Relaxed structures from a DFT study of the aqueous cleavage of the Si-H bond of Si(SiH3)2(OH)-H (a cluster model of silicon) by OH⁻; 3 further explicit waters

They can include metastable forms and fragments. Learned potentials proposed many of the starting structures.

The reactants' complex (15 H, 5 O and 3 Si atoms, charge -1, singlet), relaxed in B3LYP-D4 in a continuum of water:
23
pbc="F F F"
O -0.519 -0.104 0
Si -0.217 0.813 1.297
Si 0.719 2.901 0.714
Si 1.284 -0.227 2.794
H -1.451 1.122 2.095
O -0.006 0.719 -2.44
O 0.52 -2.494 -0.301
O 0.174 -2.027 -3.061
O -2.906 -0.952 -0.789
H -0.213 0.455 -1.49
H -0.17 3.687 -0.189
H 2.021 2.734 0.007
H 0.977 3.738 1.921
H 2.598 -0.495 2.144
H 1.547 0.632 3.985
H 0.77 -1.534 3.296
H -0.809 1.156 -2.758
H 0.118 -1.586 -0.131
H -0.105 -3.122 0.092
H 0.3 -2.317 -2.13
H 0.092 -1.051 -2.976
H -2.017 -0.62 -0.472
H -2.705 -1.428 -1.608

The products' complex (15 H, 5 O and 3 Si atoms, charge -1, singlet), relaxed in B3LYP-D4 in a continuum of water:
23
pbc="F F F"
O 0.303 1.417 -0.661
Si -0.13 -0.203 -0.653
Si 1.545 -1.371 -1.855
Si -2.163 -0.233 -1.861
H -2.078 2.237 1.188
O -0.275 -0.835 0.815
O -2.631 -0.734 1.984
O 1.787 -0.399 2.352
O 2.624 1.687 0.811
H 1.149 1.61 -0.188
H 1.767 -0.837 -3.231
H 1.217 -2.819 -2.01
H 2.862 -1.306 -1.154
H -3.2 0.655 -1.26
H -2.737 -1.608 -1.909
H -1.98 0.206 -3.275
H -2.625 2.569 1.602
H -1.727 -0.764 1.541
H -2.87 0.204 1.975
H 2.433 0.916 1.408
H 0.981 -0.622 1.776
H 2.355 -1.183 2.314
H 3.392 1.414 0.287

An intermediate (15 H, 5 O and 3 Si atoms, charge -1, singlet), relaxed in B3LYP-D4 in a continuum of water:
23
pbc="F F F"
O 1.991 -0.136 -0.481
Si 0.176 -0.178 -0.889
Si 0.533 -1.405 -2.872
Si -0.308 -1.452 1.045
H 0.26 1.308 -0.885
O -0.276 2.738 2.035
O 2.175 1.378 1.712
O -2.516 1.634 0.718
O -1.63 0.072 -1.261
H 2.403 -1.006 -0.368
H 1.691 -2.345 -2.787
H 0.824 -0.502 -4.028
H -0.648 -2.223 -3.281
H -0.493 -0.603 2.259
H -1.562 -2.256 0.918
H 0.779 -2.419 1.389
H 0.533 2.203 1.876
H 2.157 0.782 0.908
H 2.288 0.778 2.464
H -2.985 1.063 1.345
H -2.244 1.027 -0.03
H -2.144 -0.746 -1.34
H -1.003 2.286 1.552
